Relaxed structures: Fm-3m HoAs(100) on Fm-3m Cu(110)

6 cells of HoAs(100) on 11 of Cu(110), with [011] along [3-3-2]; the film is strained by +2.7% and −3.2% in the plane and +0.4% along its normal. The learned potential PET-MAD placed the film on the substrate, for up to three pairs of terminations. DFT then relaxed up to 6 Å on each side of the interface, with the rest of the substrate held and the rest of the film rigid, and the same atoms of each slab alone.

The interface (24 As, 110 Cu and 24 Ho atoms), relaxed in r2SCAN+rVV10:
158
Lattice="-7.5718 -3.5694 0 5.0479 -10.7081 0 0 0 35.84" pbc="T T F"
Cu -1.258 -12.495 6.869
Cu -3.782 -8.925 6.869
Cu -1.258 -8.925 6.869
Cu 1.266 -8.925 6.869
Cu 3.789 -8.925 6.869
Cu -6.306 -5.356 6.869
Cu -3.782 -5.356 6.869
Cu -1.258 -5.356 6.869
Cu 1.266 -5.356 6.869
Cu -3.782 -1.787 6.869
Cu -1.258 -1.787 6.869
Cu -2.52 -10.71 8.004
Cu 0.004 -10.71 8.004
Cu 2.528 -10.71 8.004
Cu -5.044 -7.141 8.004
Cu -2.52 -7.141 8.004
Cu 0.004 -7.141 8.004
Cu 2.528 -7.141 8.004
Cu -7.568 -3.571 8.004
Cu -5.044 -3.571 8.004
Cu -2.52 -3.571 8.004
Cu 0.004 -3.571 8.004
Cu -1.257 -12.493 9.302
Cu -3.781 -8.923 9.302
Cu -1.257 -8.923 9.302
Cu 1.267 -8.923 9.302
Cu 3.791 -8.923 9.302
Cu -6.305 -5.354 9.302
Cu -3.781 -5.354 9.302
Cu -1.257 -5.354 9.302
Cu 1.267 -5.354 9.302
Cu -3.781 -1.784 9.302
Cu -1.257 -1.784 9.302
Cu -2.523 -10.708 10.537
Cu 0.001 -10.708 10.537
Cu 2.525 -10.708 10.537
Cu -5.046 -7.139 10.537
Cu -2.523 -7.139 10.537
Cu 0.001 -7.139 10.537
Cu 2.525 -7.139 10.537
Cu -7.57 -3.57 10.537
Cu -5.046 -3.57 10.537
Cu -2.523 -3.57 10.537
Cu 0.001 -3.57 10.537
Cu -1.262 -12.493 11.775
Cu -3.786 -8.924 11.775
Cu -1.262 -8.924 11.775
Cu 1.262 -8.924 11.775
Cu 3.786 -8.924 11.775
Cu -6.31 -5.354 11.775
Cu -3.786 -5.354 11.775
Cu -1.262 -5.354 11.775
Cu 1.262 -5.354 11.775
Cu -3.786 -1.785 11.775
Cu -1.262 -1.785 11.775
Cu -2.525 -10.707 13.043
Cu -0.001 -10.71 13.042
Cu 2.522 -10.708 13.043
Cu 5.04 -10.703 13.044
Cu -5.054 -7.137 13.031
Cu -2.522 -7.142 13.033
Cu 0.005 -7.144 13.043
Cu 2.523 -7.139 13.043
Cu -5.053 -3.567 13.033
Cu -2.521 -3.571 13.03
Cu -0.001 -3.57 13.049
Cu -1.275 -12.503 14.291
Cu -3.793 -8.922 14.279
Cu -1.254 -8.914 14.29
Cu 1.267 -8.941 14.296
Cu 3.775 -8.906 14.297
Cu -3.788 -5.354 14.264
Cu -1.25 -5.375 14.286
Cu -6.327 -5.334 14.286
Cu 1.261 -5.348 14.293
Cu -3.784 -1.787 14.279
Cu -1.266 -1.791 14.292
Cu -2.519 -10.675 15.543
Cu -0.011 -10.744 15.539
Cu 4.984 -10.701 15.54
Cu -5.083 -7.104 15.496
Cu -2.525 -7.15 15.545
Cu 0.057 -7.146 15.54
Cu -5.055 -3.561 15.546
Cu -2.496 -3.604 15.494
Cu 2.529 -10.718 15.557
Cu 2.512 -7.129 15.557
Cu -0.004 -3.57 15.574
Cu -3.788 -5.354 16.711
Cu -1.345 -12.553 16.79
Cu 1.272 -8.999 16.832
Cu -1.188 -8.867 16.786
Cu -3.845 -8.844 16.778
Cu 3.767 -8.847 16.834
Cu -1.2 -5.488 16.824
Cu 1.281 -5.306 16.847
Cu -6.383 -5.223 16.823
Cu -3.74 -1.868 16.78
Cu -1.291 -1.831 16.845
Cu -5.096 -6.923 17.908
Cu -2.481 -3.781 17.903
Cu -0.053 -10.93 17.952
Cu 2.449 -10.753 18.022
Cu 4.9 -10.646 18.032
Cu -2.484 -10.483 17.96
Cu 0.133 -7.202 18.032
Cu 2.585 -7.094 18.023
Cu -0.004 -3.569 18.04
Cu -2.566 -7.211 18.112
Cu -5.015 -3.51 18.116
As -3.803 -5.364 19.802
As -0.432 -12.507 20.002
As -2.127 -8.926 20.008
As 3.418 -10.72 20.188
As 1.597 -7.145 20.185
Ho -3.188 -11.676 20.283
Ho 0.629 -9.759 20.287
Ho -4.861 -8.137 20.283
Ho -1.091 -6.146 20.319
Ho -6.514 -4.582 20.316
As -0.02 -3.578 20.347
Ho -2.748 -2.588 20.285
Ho -0.435 -12.499 23.066
As -3.172 -11.609 23.083
Ho 3.351 -10.715 23.107
As 0.613 -9.827 23.084
Ho -2.126 -8.937 23.066
As -4.845 -8.04 23.086
Ho 1.661 -7.151 23.107
As -1.087 -6.262 23.102
Ho -3.804 -5.364 23.099
As -6.521 -4.466 23.101
Ho -0.018 -3.579 23.138
As -2.764 -2.688 23.087
As -0.439 -12.503 25.938
As 3.347 -10.719 25.938
As -2.121 -8.934 25.938
As 1.664 -7.149 25.938
As -3.804 -5.364 25.938
As -0.018 -3.58 25.938
Ho -3.173 -11.61 25.969
Ho 0.613 -9.825 25.969
Ho -4.855 -8.041 25.969
Ho -1.07 -6.256 25.969
Ho -6.538 -4.471 25.969
Ho -2.752 -2.687 25.969
Ho -0.441 -12.5 28.768
Ho 3.345 -10.715 28.768
Ho -2.123 -8.931 28.768
Ho 1.662 -7.146 28.768
Ho -3.806 -5.361 28.768
Ho -0.02 -3.577 28.768
As -3.173 -11.609 28.917
As 0.613 -9.824 28.917
As -4.856 -8.039 28.917
As -1.07 -6.255 28.917
As -6.538 -4.47 28.917
As -2.752 -2.685 28.917

The strained slab of Fm-3m HoAs(100) alone (24 As and 24 Ho atoms), relaxed in r2SCAN+rVV10:
48
Lattice="-7.5718 -3.5694 0 5.0479 -10.7081 0 0 0 22.4" pbc="T T F"
As -0.441 -12.506 6.827
As 3.345 -10.721 6.827
As -2.124 -8.937 6.827
As 1.662 -7.152 6.827
As -3.807 -5.367 6.827
As -0.021 -3.583 6.827
Ho -3.176 -11.614 6.995
Ho 0.61 -9.829 6.995
Ho -4.859 -8.044 6.995
Ho -1.073 -6.259 6.995
Ho -6.541 -4.475 6.995
Ho -2.755 -2.69 6.995
Ho -0.441 -12.507 9.752
As -3.175 -11.615 9.796
Ho 3.345 -10.722 9.752
As 0.61 -9.83 9.796
Ho -2.124 -8.938 9.752
As -4.858 -8.045 9.796
Ho 1.662 -7.153 9.752
As -1.072 -6.261 9.796
Ho -3.806 -5.368 9.752
As -6.541 -4.476 9.796
Ho -0.021 -3.583 9.752
As -2.755 -2.691 9.796
As -0.441 -12.509 12.64
As 3.345 -10.725 12.64
As -2.123 -8.94 12.64
As 1.663 -7.155 12.64
As -3.806 -5.371 12.64
As -0.02 -3.586 12.64
Ho -3.175 -11.616 12.671
Ho 0.611 -9.832 12.671
Ho -4.857 -8.047 12.671
Ho -1.071 -6.262 12.671
Ho -6.54 -4.478 12.671
Ho -2.754 -2.693 12.671
Ho -0.443 -12.506 15.47
Ho 3.343 -10.722 15.47
Ho -2.125 -8.937 15.47
Ho 1.661 -7.152 15.47
Ho -3.808 -5.367 15.47
Ho -0.022 -3.583 15.47
As -3.175 -11.615 15.619
As 0.611 -9.83 15.619
As -4.857 -8.046 15.619
As -1.072 -6.261 15.619
As -6.54 -4.476 15.619
As -2.754 -2.691 15.619
